Relaxed point defects in Sr2InGe (P21/m)

Each is one defect in a periodic cell, named by the atoms that it adds and removes. Nearby atoms may have rearranged, and its site needn't be the most stable one. Unless it was free, the lattice is the bulk crystal's, which may come from another functional.

One In vacancy (Ge12In11Sr24), relaxed in r2SCAN:
47
Lattice="3.6316 0 8.9914 0 -13.3776 0 13.0013 26.7551 0.0208" pbc="T T T"
Sr 8.129 3.358 0.546
Sr 8.129 12.249 0.546
Sr 1.676 -9.976 0.568
Sr 1.632 -5.574 0.55
Sr 1.676 -1.172 0.568
Sr 8.159 7.804 0.564
Ge 4.932 7.804 1.931
Ge 11.435 12.282 1.938
Ge 11.435 16.703 1.938
Ge 11.431 21.181 1.937
Ge 4.854 -1.179 1.959
Ge 4.854 3.408 1.959
In 3.35 -7.764 2.563
In 3.35 -3.384 2.563
In 9.854 5.563 2.578
In 9.854 10.044 2.578
In 9.79 14.492 2.566
Sr 6.414 1.115 3.665
Sr 6.581 5.57 3.794
Sr 6.581 10.037 3.794
Sr 12.947 14.492 3.847
Sr 13.069 18.956 3.812
Sr 13.069 23.407 3.812
Sr 3.586 -9.98 5.177
Sr 3.578 -5.574 5.21
Sr 3.586 -1.168 5.177
Sr 10.043 3.331 5.231
Sr 10.078 7.804 5.2
Sr 10.043 12.277 5.231
In 6.795 -1.076 6.442
In 6.795 3.305 6.442
In 6.804 7.804 6.441
In 13.316 12.283 6.433
In 13.316 16.702 6.433
In 13.313 21.181 6.443
Ge 5.213 -7.81 7.075
Ge 5.213 -3.338 7.075
Ge 5.163 1.115 7.105
Ge 11.733 5.57 7.057
Ge 11.733 10.037 7.057
Ge 11.694 14.492 7.077
Sr 8.508 5.577 8.446
Sr 8.508 10.03 8.446
Sr 15.011 14.492 8.458
Sr 14.995 18.949 8.457
Sr 14.995 23.413 8.457
Sr 8.449 1.115 8.656
